Relaxed structures: Cmc21 Rb2Se3(010) on Fd-3m Si(110)

2 cells of Rb2Se3(010) on 6 of Si(110), with [101] along [001]; the film is strained by +3.9% and −2.1% in the plane and −0.3% along its normal. The learned potential PET-MAD placed the film on the substrate, for up to three pairs of terminations. DFT then relaxed up to 6 Å on each side of the interface, with the rest of the substrate held and the rest of the film rigid, and the same atoms of each slab alone.

The interface (12 H, 40 Rb, 60 Se and 144 Si atoms), relaxed in r2SCAN+rVV10:
256
Lattice="0 10.862 0 -11.5209 0 0 0 0 64" pbc="T T F"
H -11.513 2.223 7.201
H -7.673 2.223 7.201
H -3.832 2.223 7.201
H -9.589 4.58 7.201
H -5.749 4.58 7.201
H -1.909 4.58 7.201
H -11.513 7.654 7.201
H -7.673 7.654 7.201
H -3.832 7.654 7.201
H -9.589 10.011 7.201
H -5.749 10.011 7.201
H -1.909 10.011 7.201
Si -9.593 0.02 8.416
Si -5.753 0.02 8.416
Si -1.913 0.02 8.416
Si -11.513 1.355 8.417
Si -7.672 1.355 8.417
Si -3.832 1.355 8.417
Si -9.593 5.451 8.416
Si -5.753 5.451 8.416
Si -1.913 5.451 8.416
Si -11.513 6.786 8.417
Si -7.672 6.786 8.417
Si -3.832 6.786 8.417
Si -11.515 2.723 10.317
Si -7.675 2.723 10.317
Si -3.834 2.723 10.317
Si -9.594 4.077 10.315
Si -5.754 4.077 10.315
Si -1.914 4.077 10.315
Si -11.515 8.154 10.317
Si -7.675 8.154 10.317
Si -3.834 8.154 10.317
Si -9.594 9.508 10.315
Si -5.754 9.508 10.315
Si -1.914 9.508 10.315
Si -9.599 0.004 12.231
Si -5.758 0.004 12.231
Si -1.918 0.004 12.231
Si -11.517 1.359 12.229
Si -7.677 1.359 12.229
Si -3.836 1.359 12.229
Si -9.599 5.435 12.231
Si -5.758 5.435 12.231
Si -1.918 5.435 12.231
Si -11.517 6.79 12.229
Si -7.677 6.79 12.229
Si -3.836 6.79 12.229
Si -7.681 2.716 14.144
Si -3.84 2.716 14.144
Si 0 2.716 14.144
Si -9.601 4.073 14.144
Si -5.76 4.073 14.144
Si -1.92 4.073 14.144
Si -7.681 8.146 14.144
Si -3.84 8.146 14.144
Si 0 8.146 14.144
Si -9.601 9.504 14.144
Si -5.76 9.504 14.144
Si -1.92 9.504 14.144
Si -9.601 0 16.064
Si -5.76 0 16.064
Si -1.92 0 16.064
Si -7.681 1.358 16.064
Si -3.84 1.358 16.064
Si 0 1.358 16.064
Si -9.601 5.431 16.064
Si -5.76 5.431 16.064
Si -1.92 5.431 16.064
Si -7.681 6.789 16.064
Si -3.84 6.789 16.064
Si 0 6.789 16.064
Si -7.681 2.716 17.984
Si -3.84 2.716 17.984
Si 0 2.716 17.984
Si -9.601 4.073 17.984
Si -5.76 4.073 17.984
Si -1.92 4.073 17.984
Si -7.681 8.146 17.984
Si -3.84 8.146 17.984
Si 0 8.146 17.984
Si -9.601 9.504 17.984
Si -5.76 9.504 17.984
Si -1.92 9.504 17.984
Si -9.601 0 19.904
Si -5.76 0 19.904
Si -1.92 0 19.904
Si -7.681 1.358 19.904
Si -3.84 1.358 19.904
Si 0 1.358 19.904
Si -9.601 5.431 19.904
Si -5.76 5.431 19.904
Si -1.92 5.431 19.904
Si -7.681 6.789 19.904
Si -3.84 6.789 19.904
Si 0 6.789 19.904
Si -7.681 2.716 21.824
Si -3.84 2.716 21.824
Si 0 2.716 21.824
Si -9.601 4.073 21.824
Si -5.76 4.073 21.824
Si -1.92 4.073 21.824
Si -7.681 8.146 21.824
Si -3.84 8.146 21.824
Si 0 8.146 21.824
Si -9.601 9.504 21.824
Si -5.76 9.504 21.824
Si -1.92 9.504 21.824
Si -9.601 0 23.745
Si -5.76 0 23.745
Si -1.92 0 23.745
Si -7.681 1.358 23.745
Si -3.84 1.358 23.745
Si 0 1.358 23.745
Si -9.601 5.431 23.745
Si -5.76 5.431 23.745
Si -1.92 5.431 23.745
Si -7.681 6.789 23.745
Si -3.84 6.789 23.745
Si 0 6.789 23.745
Si -7.714 2.735 25.65
Si -1.939 4.084 25.643
Si -11.496 8.148 25.637
Si -9.602 9.492 25.636
Si -5.742 9.477 25.633
Si -11.52 2.719 25.676
Si -3.84 2.716 25.671
Si -9.613 4.098 25.729
Si -5.756 4.084 25.706
Si -7.692 8.129 25.69
Si -3.835 8.129 25.721
Si -1.925 9.497 25.667
Si -7.753 1.227 27.441
Si -5.744 0.061 27.46
Si -1.948 5.55 27.474
Si -11.443 6.742 27.512
Si -3.793 1.423 27.637
Si -0.053 1.372 27.597
Si -5.76 5.574 27.601
Si -9.726 10.768 27.619
Si -1.924 10.829 27.586
Si -7.743 6.815 27.657
Si -9.539 5.298 27.808
Si -3.852 6.962 27.814
Si -5.596 3.713 28.933
Si -9.706 8.916 29.13
Si -1.557 4.291 29.343
Si -7.431 2.361 29.433
Si -0.409 7.996 29.434
Si -6.056 9.735 29.417
Si -3.565 2.938 29.502
Si -0.055 2.525 29.646
Si -9.48 3.599 29.686
Si -7.64 8.004 29.7
Si -3.906 8.664 29.695
Si -1.87 9.819 29.688
Se -1.141 6.112 30.828
Se -6.752 0.633 30.912
Rb -10.687 0.163 31.932
Rb -5.389 5.39 31.86
Rb -3.241 0.926 32.133
Se -9.678 3.647 32.09
Rb -9.693 6.995 32.133
Se -4.157 8.426 32.088
Se -2.078 8.699 33.231
Se -7.612 3.406 33.289
Se -1.995 3.625 33.889
Se -7.818 9.066 34.017
Se -7.313 6.759 34.447
Se -1.084 1.551 34.595
Se -4.273 3.612 34.588
Se -10.079 9.236 34.749
Rb -5.061 0.243 35.122
Rb -10.857 5.693 35.162
Rb -3.858 6.917 35.502
Rb -9.379 1.63 35.575
Rb -6.67 4.381 37.083
Rb -0.909 9.812 37.083
Rb -2.171 3.184 37.321
Rb -7.932 8.615 37.321
Se -7.089 1.084 38.001
Se -10.17 3.895 38.025
Se -1.329 6.515 38.001
Se -4.41 9.326 38.025
Se -4.78 0.769 38.54
Se -10.54 6.2 38.54
Se -10.545 0.768 39.357
Se -4.784 6.199 39.357
Se -1.334 1.088 39.893
Se -4.41 3.897 39.874
Se -7.094 6.519 39.893
Se -10.17 9.328 39.874
Rb -7.929 3.183 40.576
Rb -2.169 8.614 40.576
Rb -0.908 4.385 40.811
Rb -6.669 9.816 40.811
Rb -3.79 1.666 42.474
Rb -9.55 7.097 42.474
Rb -10.812 0.469 42.711
Rb -5.052 5.9 42.711
Se -7.29 1.179 43.416
Se -9.969 3.8 43.392
Se -1.53 6.61 43.416
Se -4.209 9.23 43.392
Se -7.66 3.484 43.931
Se -1.9 8.915 43.931
Se -1.904 3.484 44.748
Se -7.665 8.915 44.748
Se -1.53 1.182 45.265
Se -4.214 3.804 45.284
Se -7.29 6.613 45.265
Se -9.974 9.234 45.284
Rb -5.049 0.468 45.967
Rb -10.81 5.899 45.967
Rb -9.549 1.67 46.202
Rb -3.789 7.101 46.202
Rb -6.67 4.381 47.864
Rb -0.909 9.812 47.864
Rb -2.171 3.184 48.102
Rb -7.932 8.615 48.102
Se -7.089 1.084 48.782
Se -10.17 3.895 48.806
Se -1.329 6.515 48.782
Se -4.41 9.326 48.806
Se -4.78 0.769 49.321
Se -10.54 6.2 49.321
Se -10.545 0.768 50.138
Se -4.784 6.199 50.138
Se -1.334 1.088 50.674
Se -4.41 3.897 50.655
Se -7.094 6.519 50.674
Se -10.17 9.328 50.655
Rb -7.929 3.183 51.357
Rb -2.169 8.614 51.357
Rb -0.908 4.385 51.592
Rb -6.669 9.816 51.592
Rb -3.75 1.688 53.229
Rb -9.51 7.12 53.229
Rb -10.847 0.427 53.459
Rb -5.086 5.859 53.459
Se -7.275 1.177 54.248
Se -9.998 3.805 54.186
Se -1.514 6.608 54.248
Se -4.237 9.236 54.186
Se -7.685 3.488 54.741
Se -1.925 8.919 54.741
Se -1.896 3.445 55.602
Se -7.657 8.876 55.602
Se -1.513 1.143 56.097
Se -4.212 3.787 56.063
Se -7.273 6.574 56.097
Se -9.972 9.218 56.063
Rb -4.896 0.58 56.688
Rb -10.657 6.011 56.688
Rb -9.694 1.563 56.8
Rb -3.934 6.994 56.8

The strained slab of Cmc21 Rb2Se3(010) alone (40 Rb and 60 Se atoms), relaxed in r2SCAN+rVV10:
100
Lattice="0 10.862 0 -11.5209 0 0 0 0 38.4" pbc="T T F"
Rb -3.911 1.587 6.77
Rb -9.676 7.018 6.77
Rb -10.66 0.573 6.86
Rb -4.904 6.001 6.862
Se -7.275 1.147 7.435
Se -1.518 6.576 7.437
Se -9.96 3.784 7.474
Se -4.202 9.214 7.471
Se -7.641 3.451 7.932
Se -1.883 8.881 7.93
Se -1.908 3.518 8.833
Se -7.669 8.949 8.832
Se -1.507 1.202 9.315
Se -7.27 6.633 9.316
Se -4.226 3.808 9.373
Se -9.987 9.241 9.373
Rb -5.078 0.432 10.067
Rb -10.838 5.865 10.068
Rb -9.488 1.702 10.284
Rb -3.729 7.132 10.284
Rb -6.663 4.391 11.946
Rb -0.903 9.822 11.946
Rb -2.165 3.194 12.184
Rb -7.925 8.625 12.184
Se -7.082 1.094 12.864
Se -10.164 3.904 12.888
Se -1.322 6.525 12.864
Se -4.403 9.335 12.888
Se -4.774 0.778 13.403
Se -10.534 6.21 13.403
Se -10.538 0.778 14.22
Se -4.778 6.209 14.22
Se -4.403 3.907 14.737
Se -10.164 9.338 14.737
Se -1.327 1.098 14.756
Se -7.088 6.529 14.756
Rb -7.923 3.193 15.439
Rb -2.163 8.624 15.439
Rb -0.902 4.395 15.674
Rb -6.662 9.826 15.674
Rb -3.783 1.676 17.336
Rb -9.543 7.107 17.336
Rb -10.806 0.478 17.574
Rb -5.045 5.91 17.574
Se -7.284 1.189 18.278
Se -9.963 3.809 18.254
Se -1.523 6.62 18.278
Se -4.202 9.24 18.254
Se -7.654 3.494 18.793
Se -1.893 8.925 18.793
Se -1.898 3.494 19.61
Se -7.658 8.925 19.61
Se -1.523 1.192 20.127
Se -4.207 3.813 20.146
Se -7.283 6.622 20.127
Se -9.968 9.244 20.146
Rb -5.043 0.477 20.829
Rb -10.803 5.908 20.829
Rb -9.543 1.679 21.064
Rb -3.782 7.11 21.064
Rb -6.663 4.391 22.727
Rb -0.903 9.822 22.727
Rb -2.165 3.194 22.964
Rb -7.925 8.625 22.964
Se -7.082 1.094 23.645
Se -1.322 6.525 23.645
Se -10.164 3.904 23.669
Se -4.403 9.335 23.669
Se -4.774 0.778 24.184
Se -10.534 6.21 24.184
Se -10.538 0.778 25.001
Se -4.778 6.209 25.001
Se -1.327 1.098 25.537
Se -4.403 3.907 25.518
Se -7.088 6.529 25.537
Se -10.164 9.338 25.518
Rb -7.923 3.193 26.22
Rb -2.163 8.624 26.22
Rb -0.902 4.395 26.455
Rb -6.662 9.826 26.455
Rb -3.743 1.698 28.092
Rb -9.504 7.129 28.092
Rb -10.84 0.437 28.322
Rb -5.08 5.868 28.322
Se -9.991 3.814 29.049
Se -4.231 9.245 29.049
Se -7.268 1.186 29.111
Se -1.508 6.617 29.111
Se -7.678 3.497 29.604
Se -1.918 8.928 29.604
Se -1.89 3.454 30.465
Se -7.65 8.885 30.465
Se -4.205 3.796 30.926
Se -9.966 9.227 30.926
Se -1.506 1.153 30.96
Se -7.267 6.584 30.96
Rb -4.89 0.59 31.551
Rb -10.65 6.021 31.551
Rb -9.688 1.573 31.662
Rb -3.927 7.004 31.662
